Relaxed crystal structures

Co2VO5 (C2/m), relaxed in r2SCAN+U:
{"group": "C2/m", "cell": {"a": 9.624, "b": 6.322, "c": 7.578, "beta": 120.08}, "sites": [["Co", "4e", 0.25, 0.25, 0], ["Co", "4i", 0.0528, 0, 0.2139], ["V", "4i", 0.1087, 0.5, 0.3011], ["O", "4i", 0.1408, 0, 0.0409], ["O", "4i", 0.1941, 0.5, 0.1522], ["O", "8j", -0.0128, 0.2757, 0.2449], ["O", "4i", 0.2504, 0.5, 0.5487]]}

Co2VO5 (C2/m), relaxed in r2SCAN+U:
{"group": "C2/m", "cell": {"a": 9.601, "b": 6.382, "c": 7.874, "beta": 120.5}, "sites": [["Co", "4e", 0.25, 0.25, 0], ["Co", "4i", 0.063, 0, 0.2123], ["V", "4i", 0.1092, 0.5, 0.2866], ["O", "4i", 0.1583, 0, 0.0665], ["O", "4i", 0.1955, 0.5, 0.143], ["O", "8j", -0.0106, 0.2749, 0.2343], ["O", "4i", 0.2543, 0.5, 0.5226]]}
